Relaxed structures from a DFT study of Si on In's site at the I1 stacking fault on (0001) in InN (P63mc)

They can include metastable forms and reference structures, such as a clean host or a free molecule. Learned potentials proposed many of the starting structures, and made any amorphous part.

A guest at one site (In107N108Si, charge +1), relaxed in r2SCAN:
216
Lattice="10.6427 -6.1446 0 0 12.2892 0 -1.7738 1.0241 25.7689" pbc="T T T"
N 5.321 -3.068 2.143
N 8.873 -3.075 2.143
N 3.547 0.025 2.089
N 7.096 -0.001 2.147
N 1.796 3.059 2.089
N 5.298 3.059 2.089
N 8.864 3.069 2.143
N 0.004 6.141 2.143
N 3.547 6.145 2.147
N 7.09 6.141 2.143
N 1.773 9.221 2.143
N -0.002 12.288 2.147
In 7.095 -4.097 2.843
In 1.782 -1.016 2.828
In 5.312 -1.016 2.828
In 8.871 -1.026 2.845
In 0.011 2.051 2.829
In 7.083 2.051 2.828
In 1.776 5.108 2.829
In 5.318 5.108 2.828
In 8.866 5.119 2.845
In 0 8.192 2.843
In 3.547 8.195 2.845
In 3.547 2.047 2.857
N 7.095 -4.097 5.01
N 1.779 -1.021 4.997
N 5.315 -1.021 4.997
N 8.868 -1.024 5.011
N 3.547 2.048 5.015
N 0.006 2.051 4.998
N 7.089 2.051 4.997
N 1.774 5.113 4.998
N 5.321 5.113 4.997
N 8.869 5.12 5.011
N 0 8.192 5.01
N 3.547 8.192 5.011
In 5.321 -3.069 5.705
In 8.871 -3.074 5.705
In 0.003 0.001 5.702
In 3.547 -0.002 5.717
In 7.091 0.001 5.701
In 1.772 3.072 5.715
In 5.322 3.072 5.717
In 8.866 3.07 5.705
In 0.002 6.143 5.705
In 3.547 6.141 5.702
In 7.092 6.142 5.705
In 1.773 9.22 5.705
N 5.321 -3.071 7.876
N 8.869 -3.074 7.876
N 0 -0.001 7.873
N 3.547 -0.001 7.883
N 7.094 0 7.872
N 1.774 3.072 7.882
N 5.321 3.072 7.883
N 8.867 3.071 7.876
N 0.001 6.144 7.876
N 3.548 6.144 7.873
N 7.093 6.143 7.875
N 1.773 9.218 7.875
In 5.324 -1.025 8.578
In 8.868 -1.024 8.572
In -0.001 2.046 8.575
In 3.547 2.048 8.579
In 7.096 2.046 8.578
In 1.774 5.122 8.575
In 5.321 5.122 8.578
In 8.867 5.12 8.572
In 0 8.194 8.573
In 3.547 8.193 8.572
In 7.094 8.192 8.573
In 1.772 11.264 8.578
N 5.324 -1.025 10.75
N 8.868 -1.024 10.746
N -0.001 2.047 10.747
N 3.548 2.048 10.749
N 7.097 2.046 10.75
N 1.774 5.121 10.747
N 8.867 5.12 10.746
N 0.001 8.195 10.746
N 3.547 8.195 10.746
N 7.093 8.191 10.746
N 1.773 -1.025 10.75
N 5.321 5.121 10.75
In 8.867 -3.074 11.441
In 3.549 -0.001 11.444
In 1.773 3.072 11.442
In 5.323 3.071 11.444
In 8.869 3.073 11.447
In 0 6.146 11.441
In 3.547 6.147 11.443
In 7.095 6.144 11.449
In 1.774 9.216 11.449
In 5.321 9.216 11.447
In -0.003 12.288 11.443
In 7.096 -0.001 11.451
N 5.321 -3.073 13.63
N 8.866 -3.075 13.622
N 3.551 -0.001 13.624
N 7.095 0 13.635
N 1.773 3.072 13.623
N 5.323 3.07 13.624
N 8.869 3.072 13.63
N 0.001 6.148 13.622
N 3.546 6.148 13.624
N 7.095 6.145 13.634
N 1.774 9.216 13.634
N -0.004 12.289 13.624
In 8.87 -5.119 14.329
In 7.096 -2.051 14.326
In 3.549 -2.046 14.326
In 1.773 1.021 14.311
In 5.319 1.025 14.33
In 8.872 1.024 14.326
In -0.004 4.098 14.311
In 3.55 4.098 14.311
In 7.093 4.094 14.326
In 1.773 7.166 14.329
In 5.318 7.168 14.326
In -0.001 10.244 14.326
N 8.874 -5.118 16.511
N 7.1 -2.054 16.506
N 3.549 -2.041 16.506
N 1.773 1.021 16.485
N 5.316 1.027 16.512
N 8.876 1.022 16.506
N -0.003 4.098 16.484
N 3.55 4.098 16.485
N 7.09 4.091 16.506
N 1.773 7.163 16.511
N 5.314 7.167 16.506
N -0.002 10.248 16.506
In 1.773 3.072 17.145
In 5.321 -3.073 17.188
In 8.88 -3.067 17.197
In 0.01 0.007 17.197
In 3.537 0.007 17.197
In 7.096 -0.001 17.179
In 5.31 3.077 17.197
In 8.869 3.072 17.188
In 0.001 6.132 17.197
In 3.546 6.132 17.197
In 7.094 6.144 17.179
In 1.774 9.218 17.179
N 1.774 3.072 19.306
N 5.321 -3.073 19.369
N 8.899 -3.061 19.387
N 0.025 0.021 19.387
N 3.522 0.02 19.387
N 7.097 -0.002 19.355
N 5.291 3.083 19.387
N 8.869 3.072 19.369
N 0.005 6.112 19.387
N 3.542 6.112 19.387
N 7.093 6.143 19.355
N 1.774 9.219 19.355
In 7.105 -2.05 20.042
In 3.544 -2.039 20.042
In 5.326 1.021 20.033
In 8.875 1.016 20.042
In 7.085 4.094 20.042
In 1.774 7.174 20.033
In 5.314 7.16 20.042
In 8.864 7.166 20.033
In 0.004 10.251 20.042
In 1.774 1.081 20.081
In 0.049 4.068 20.081
In 3.498 4.068 20.081
N 7.148 -2.068 22.216
N 3.538 -1.993 22.216
N 5.33 1.018 22.2
N 8.912 0.987 22.216
N 7.041 4.076 22.216
N 5.277 7.132 22.216
N 1.773 7.179 22.2
N 8.86 7.163 22.2
N 0.009 10.297 22.216
N 1.774 1.363 22.318
N 0.293 3.926 22.318
N 3.254 3.926 22.317
In 5.321 -3.073 22.887
In 8.936 -3.095 22.899
In 7.107 -0.008 22.898
In 0.014 0.069 22.899
In 3.533 0.068 22.899
In 5.254 3.049 22.899
Si 1.774 3.072 22.911
In 8.869 3.072 22.887
In 0.052 6.098 22.899
In 3.495 6.098 22.899
In 7.082 6.137 22.898
In 1.774 9.231 22.898
N 1.773 3.072 24.714
N 5.321 -3.073 25.051
N 8.882 -3.077 25.052
N 0.003 0.013 25.052
N 3.544 0.013 25.052
N 7.099 -0.003 25.059
N 5.308 3.068 25.052
N 8.869 3.072 25.051
N 0.01 6.135 25.052
N 3.537 6.135 25.052
N 7.091 6.142 25.059
N 1.773 9.221 25.059
In 7.101 -2.053 25.748
In 3.548 -2.041 25.747
In 1.773 1.055 25.691
In 0.027 4.08 25.691
In 3.52 4.08 25.691
In 7.089 4.092 25.748
In -1.767 7.165 25.748
In 5.314 7.165 25.748
In -0.001 10.248 25.748
In 5.328 1.019 25.757
In 1.773 7.177 25.757
In 8.861 7.164 25.757

A guest at one site (In107N108Si, charge +1), relaxed in r2SCAN:
216
Lattice="10.6427 -6.1446 0 0 12.2892 0 -1.7738 1.0241 25.7689" pbc="T T T"
Si -0.001 0 0.003
N -0.001 0 1.807
N 8.871 -3.086 2.144
N 3.534 0.004 2.144
N 7.095 0 2.143
N 1.77 3.059 2.144
N 8.879 3.082 2.144
N 3.547 6.145 2.143
N 7.108 6.149 2.144
N 1.763 9.226 2.144
N 5.317 -3.07 2.151
N 5.325 3.075 2.151
N -0.001 6.14 2.151
In 7.087 -4.092 2.85
In 1.746 -1.008 2.783
In 5.315 -1.02 2.84
In 8.868 -1.031 2.84
In -0.001 2.017 2.783
In 3.554 2.053 2.85
In 7.101 2.051 2.84
In 1.774 5.113 2.84
In 5.327 5.125 2.84
In 8.896 5.136 2.783
In 0 8.184 2.849
In 3.54 8.196 2.84
N 1.751 -1.011 4.95
N 7.094 -4.096 5.008
N 5.317 -1.022 5.004
N 8.869 -1.029 5.004
N 0 2.022 4.95
N 3.548 2.049 5.008
N 7.099 2.051 5.004
N 1.773 5.116 5.004
N 5.325 5.123 5.004
N 8.891 5.133 4.95
N 0 8.191 5.008
N 3.543 8.195 5.004
In 5.319 -3.071 5.706
In 8.877 -3.081 5.69
In 0 0 5.719
In 3.535 -0.004 5.69
In 7.095 0 5.704
In 1.765 3.064 5.69
In 5.323 3.074 5.706
In 8.872 3.084 5.69
In 0 6.142 5.706
In 3.547 6.144 5.704
In 7.107 6.141 5.69
In 1.771 9.229 5.69
N 5.322 -3.073 7.872
N 8.875 -3.076 7.859
N 0 0 7.876
N 3.541 -0.004 7.858
N 7.095 0 7.871
N 1.768 3.068 7.859
N 5.32 3.072 7.872
N 8.869 3.079 7.859
N 0 6.145 7.872
N 3.547 6.144 7.871
N 7.101 6.141 7.859
N 1.773 9.224 7.858
In 7.098 -4.098 8.563
In 1.775 -1.025 8.578
In 5.319 -1.022 8.567
In 8.869 -1.027 8.567
In 0 2.049 8.578
In 3.544 2.046 8.563
In 7.098 2.05 8.567
In 1.773 5.117 8.567
In 5.324 5.122 8.567
In 8.868 5.12 8.578
In 0 8.196 8.563
In 3.544 8.194 8.567
N 7.096 -4.097 10.734
N 1.774 -1.025 10.744
N 5.321 -1.023 10.737
N 8.869 -1.026 10.737
N 0 2.048 10.744
N 3.547 2.046 10.734
N 7.096 2.049 10.737
N 1.773 5.119 10.737
N 5.322 5.121 10.737
N 8.869 5.12 10.744
N 0.001 8.194 10.734
N 3.546 8.192 10.737
In 5.321 -3.072 11.434
In 8.867 -3.072 11.441
In 0 -0.001 11.444
In 3.549 0 11.443
In 7.095 0.001 11.438
In 1.776 3.072 11.441
In 5.321 3.072 11.436
In 8.87 3.07 11.441
In 0 6.145 11.436
In 3.547 6.143 11.438
In 7.094 6.145 11.441
In 1.774 9.215 11.443
N 5.32 -3.072 13.614
N 8.868 -3.072 13.619
N 0.001 -0.001 13.622
N 3.549 -0.001 13.621
N 7.095 0.001 13.618
N 1.776 3.072 13.618
N 5.32 3.071 13.616
N 8.869 3.069 13.618
N -0.001 6.146 13.616
N 3.546 6.143 13.618
N 7.094 6.144 13.619
N 1.775 9.215 13.621
In 8.868 -5.121 14.316
In 3.548 -2.049 14.323
In 7.092 -2.048 14.315
In 1.775 1.025 14.318
In 5.322 1.024 14.321
In 8.869 1.023 14.323
In 0.001 4.097 14.315
In 3.548 4.096 14.323
In 7.095 4.094 14.315
In 1.773 7.167 14.321
In 5.319 7.17 14.315
In -0.001 10.238 14.318
N 8.868 -5.121 16.491
N 3.548 -2.049 16.501
N 7.091 -2.048 16.49
N 1.776 1.026 16.492
N 5.321 1.024 16.497
N 8.869 1.023 16.501
N 0.003 4.096 16.49
N 3.547 4.096 16.501
N 7.096 4.093 16.49
N 1.773 7.168 16.497
N 5.319 7.171 16.49
N -0.002 10.237 16.492
In 5.323 -3.074 17.19
In 8.868 -3.069 17.171
In 0.003 -0.002 17.172
In 3.546 0.002 17.187
In 7.094 -0.003 17.187
In 1.772 3.071 17.19
In 5.324 3.072 17.187
In 8.868 3.074 17.19
In 0.001 6.141 17.187
In 3.549 6.147 17.187
In 7.091 6.142 17.171
In 1.771 9.216 17.187
N 8.869 -3.069 19.345
N 0.002 -0.002 19.346
N 7.092 6.143 19.345
N 5.326 -3.076 19.372
N 3.542 0.005 19.367
N 7.093 -0.008 19.367
N 1.768 3.069 19.372
N 5.328 3.074 19.367
N 8.869 3.078 19.372
N 0.002 6.137 19.367
N 3.553 6.15 19.367
N 1.766 9.218 19.367
In 8.868 -5.121 20.006
In 3.546 -2.048 20.04
In 5.321 1.024 20.049
In 8.868 1.023 20.04
In 3.548 4.097 20.04
In 1.773 7.168 20.049
In 7.105 -2.055 20.058
In 1.763 1.019 20.058
In -0.01 4.089 20.058
In 7.096 4.108 20.058
In 5.332 7.163 20.058
In -0.001 10.252 20.058
N 8.868 -5.121 22.167
N 7.12 -2.069 22.248
N 3.545 -2.047 22.216
N 1.743 1.013 22.248
N 5.321 1.024 22.23
N 8.868 1.021 22.216
N -0.026 4.075 22.248
N 3.549 4.097 22.216
N 7.1 4.128 22.248
N 1.773 7.168 22.23
N 5.351 7.157 22.248
N -0.006 10.273 22.248
In 5.316 -3.07 22.894
In 8.868 -3.129 22.942
In -0.05 0.028 22.941
In 3.537 0.002 22.903
In 7.098 -0.01 22.903
In 1.778 3.075 22.894
In 5.328 3.08 22.903
In 8.869 3.067 22.894
In -0.004 6.135 22.903
In 3.558 6.146 22.903
In 7.144 6.173 22.942
In 1.767 9.225 22.903
N 5.312 -3.067 25.062
N 7.104 -0.056 25.077
N 3.494 0.02 25.077
N 1.782 3.078 25.061
N 5.365 3.109 25.077
N 8.868 3.062 25.061
N -0.01 6.088 25.077
N 3.6 6.164 25.077
N 1.73 9.253 25.077
N 8.868 -3.411 25.179
N -0.295 0.17 25.178
N 7.388 6.314 25.179
In 5.321 1.024 25.749
In 1.773 7.169 25.748
In 7.108 -2.117 25.76
In 3.534 -2.041 25.759
In 1.706 1.047 25.76
In 8.868 1.01 25.759
In -0.015 4.027 25.76
In 3.56 4.104 25.759
In 7.147 4.143 25.76
In 5.387 7.191 25.76
In -0.053 10.288 25.76
